Relaxed surfaces of Fe5Co4Ge (C2/m)

Miller indices refer to the conventional cell with roughly a = 12.1 Å, b = 4.0 Å, c = 5.0 Å, beta = 105.9°. A slab's termination, or an adsorbate's site, needn't be the most stable one. Unless it was free, the lattice is the bulk crystal's, which may come from another functional.

A (010) slab (20 Co, 25 Fe and 5 Ge atoms, net moment 105.1 μB), relaxed in r2SCAN:
50
Lattice="4.9537 0 0 1.6331 11.6183 0 0 0 22.1617" pbc="T T F"
Ge 2.477 0 6.879
Fe 0 0 7.022
Fe 0.882 2.332 7.107
Co 3.369 2.333 7.142
Fe 4.155 4.625 7.078
Fe 2.431 6.994 7.078
Co 3.218 9.285 7.142
Fe 5.705 9.287 7.107
Co 1.694 4.621 7.159
Co 4.893 6.997 7.159
Fe 4.114 1.148 9.058
Co 1.637 1.169 9.059
Co 4.964 3.442 9.078
Fe 2.498 3.474 9.072
Ge 0.817 5.809 9.108
Fe 3.293 5.809 9.065
Fe 4.089 8.144 9.072
Co 1.622 8.177 9.078
Co 4.95 10.449 9.059
Fe 2.473 10.471 9.058
Fe 0 0 11.081
Ge 2.477 0 11.081
Fe 0.858 2.296 11.081
Co 3.343 2.35 11.081
Co 1.693 4.612 11.081
Fe 4.156 4.63 11.081
Fe 2.431 6.988 11.081
Co 4.894 7.007 11.081
Co 3.244 9.268 11.081
Fe 5.729 9.323 11.081
Fe 4.114 1.148 13.104
Co 1.637 1.169 13.103
Co 4.964 3.442 13.084
Fe 2.498 3.474 13.09
Ge 0.817 5.809 13.053
Fe 3.293 5.809 13.096
Fe 4.089 8.144 13.09
Co 1.622 8.177 13.084
Co 4.95 10.449 13.103
Fe 2.473 10.471 13.104
Co 3.369 2.333 15.02
Co 1.694 4.621 15.003
Co 4.893 6.997 15.003
Co 3.218 9.285 15.02
Fe 0 0 15.14
Fe 0.882 2.332 15.055
Fe 4.155 4.625 15.084
Fe 2.431 6.994 15.084
Fe 5.705 9.287 15.055
Ge 2.477 0 15.282

A (010) slab with O added as an adsorbate (40 Co, 50 Fe, 10 Ge and 1 O atoms, net moment 211.1 μB), relaxed in r2SCAN with the first 60 atoms held:
101
Lattice="9.9074 0 0 1.6331 11.6183 0 0 0 22.1617" pbc="T T F"
Ge 2.477 0 5.629
Ge 7.431 0 5.629
Fe 0 0 5.772
Fe 4.954 0 5.772
Fe 4.155 4.625 5.828
Fe 9.109 4.625 5.828
Fe 2.431 6.994 5.828
Fe 7.385 6.994 5.828
Fe 0.882 2.332 5.857
Co 3.369 2.333 5.892
Fe 5.836 2.332 5.857
Co 8.323 2.333 5.892
Co 1.694 4.621 5.909
Co 6.647 4.621 5.909
Co 4.893 6.997 5.909
Co 9.847 6.997 5.909
Co 3.218 9.285 5.892
Fe 5.705 9.287 5.857
Co 8.172 9.285 5.892
Fe 10.659 9.287 5.857
Fe 4.114 1.148 7.808
Fe 9.068 1.148 7.808
Co 1.637 1.169 7.809
Co 6.59 1.169 7.809
Co 4.964 3.442 7.828
Co 9.918 3.442 7.828
Fe 2.498 3.474 7.822
Fe 7.452 3.474 7.822
Fe 3.293 5.809 7.815
Fe 8.247 5.809 7.815
Fe 4.089 8.144 7.822
Fe 9.042 8.144 7.822
Co 1.622 8.177 7.828
Co 6.576 8.177 7.828
Co 4.95 10.449 7.809
Co 9.904 10.449 7.809
Fe 2.473 10.471 7.808
Fe 7.426 10.471 7.808
Ge 0.817 5.809 7.858
Ge 5.77 5.809 7.858
Fe 0 0 9.831
Ge 2.477 0 9.831
Fe 4.954 0 9.831
Ge 7.431 0 9.831
Fe 0.858 2.296 9.831
Fe 5.812 2.296 9.831
Co 3.343 2.35 9.831
Co 8.297 2.35 9.831
Co 1.693 4.612 9.831
Fe 4.156 4.63 9.831
Co 6.647 4.612 9.831
Fe 9.11 4.63 9.831
Fe 2.431 6.988 9.831
Co 4.894 7.007 9.831
Fe 7.385 6.988 9.831
Co 9.847 7.007 9.831
Co 3.244 9.268 9.831
Fe 5.729 9.323 9.831
Co 8.197 9.268 9.831
Fe 10.683 9.323 9.831
Fe 4.12 1.143 11.843
Co 1.641 1.172 11.849
Co 6.597 1.161 11.85
Co 4.986 3.429 11.828
Co 9.937 3.45 11.843
Fe 7.467 3.465 11.831
Ge 0.841 5.806 11.824
Fe 3.294 5.809 11.821
Ge 5.746 5.812 11.824
Fe 8.248 5.808 11.849
Co 1.6 8.189 11.828
Co 6.557 8.168 11.843
Fe 9.028 8.153 11.832
Co 4.946 10.446 11.849
Fe 2.466 10.475 11.843
Fe 7.42 10.468 11.849
Co 9.897 10.458 11.849
Fe 9.074 1.15 11.85
Fe 2.511 3.487 11.859
Fe 4.077 8.132 11.858
Co 6.685 4.604 13.736
Co 9.811 7.013 13.736
Fe 0.903 2.328 13.798
Co 3.393 2.293 13.76
Fe 5.865 2.319 13.802
Co 8.354 2.338 13.773
Fe 9.136 4.622 13.824
Co 1.742 4.657 13.838
Co 4.843 6.959 13.837
Fe 7.358 6.997 13.824
Co 3.193 9.327 13.759
Fe 5.684 9.291 13.798
Co 8.14 9.282 13.773
Fe 10.629 9.3 13.802
Fe 9.908 0.011 13.891
Fe 4.235 4.529 13.868
Fe 2.355 7.091 13.868
Fe 6.586 11.608 13.891
Ge 2.477 0.001 14.031
Ge 7.43 0.001 14.041
O 3.303 5.817 14.868

A (010) slab (40 Co, 50 Fe and 10 Ge atoms, net moment 210.9 μB), relaxed in r2SCAN with the first 60 atoms held:
100
Lattice="9.9074 0 0 1.6331 11.6183 0 0 0 22.1617" pbc="T T F"
Ge 2.477 0 5.629
Ge 7.431 0 5.629
Fe 0 0 5.772
Fe 4.954 0 5.772
Fe 4.155 4.625 5.828
Fe 9.109 4.625 5.828
Fe 2.431 6.994 5.828
Fe 7.385 6.994 5.828
Fe 0.882 2.332 5.857
Co 3.369 2.333 5.892
Fe 5.836 2.332 5.857
Co 8.323 2.333 5.892
Co 1.694 4.621 5.909
Co 6.647 4.621 5.909
Co 4.893 6.997 5.909
Co 9.847 6.997 5.909
Co 3.218 9.285 5.892
Fe 5.705 9.287 5.857
Co 8.172 9.285 5.892
Fe 10.659 9.287 5.857
Fe 4.114 1.148 7.808
Fe 9.068 1.148 7.808
Co 1.637 1.169 7.809
Co 6.59 1.169 7.809
Co 4.964 3.442 7.828
Co 9.918 3.442 7.828
Fe 2.498 3.474 7.822
Fe 7.452 3.474 7.822
Fe 3.293 5.809 7.815
Fe 8.247 5.809 7.815
Fe 4.089 8.144 7.822
Fe 9.042 8.144 7.822
Co 1.622 8.177 7.828
Co 6.576 8.177 7.828
Co 4.95 10.449 7.809
Co 9.904 10.449 7.809
Fe 2.473 10.471 7.808
Fe 7.426 10.471 7.808
Ge 0.817 5.809 7.858
Ge 5.77 5.809 7.858
Fe 0 0 9.831
Ge 2.477 0 9.831
Fe 4.954 0 9.831
Ge 7.431 0 9.831
Fe 0.858 2.296 9.831
Fe 5.812 2.296 9.831
Co 3.343 2.35 9.831
Co 8.297 2.35 9.831
Co 1.693 4.612 9.831
Fe 4.156 4.63 9.831
Co 6.647 4.612 9.831
Fe 9.11 4.63 9.831
Fe 2.431 6.988 9.831
Co 4.894 7.007 9.831
Fe 7.385 6.988 9.831
Co 9.847 7.007 9.831
Co 3.244 9.268 9.831
Fe 5.729 9.323 9.831
Co 8.197 9.268 9.831
Fe 10.683 9.323 9.831
Co 4.965 3.442 11.835
Co 9.919 3.442 11.835
Fe 2.498 3.474 11.842
Fe 7.452 3.475 11.84
Ge 0.819 5.808 11.805
Fe 3.293 5.809 11.847
Ge 5.768 5.81 11.805
Fe 8.247 5.809 11.848
Fe 4.089 8.144 11.842
Fe 9.042 8.144 11.84
Co 1.622 8.177 11.835
Co 6.576 8.176 11.835
Fe 4.115 1.148 11.854
Fe 9.069 1.148 11.854
Co 1.637 1.17 11.853
Co 6.59 1.17 11.853
Co 4.949 10.449 11.853
Co 9.904 10.448 11.853
Fe 2.472 10.471 11.854
Fe 7.426 10.471 11.854
Fe 0.882 2.332 13.807
Co 3.37 2.335 13.772
Fe 5.836 2.333 13.806
Co 8.324 2.335 13.77
Co 1.693 4.62 13.757
Fe 4.156 4.626 13.835
Co 6.649 4.622 13.751
Fe 9.11 4.625 13.837
Fe 2.431 6.992 13.835
Co 4.894 6.998 13.757
Fe 7.384 6.994 13.837
Co 9.845 6.996 13.751
Co 3.217 9.284 13.772
Fe 5.705 9.286 13.807
Co 8.17 9.284 13.77
Fe 10.658 9.285 13.806
Fe -0.001 0 13.896
Fe 4.954 0 13.896
Ge 2.477 0 14.031
Ge 7.431 0 14.031
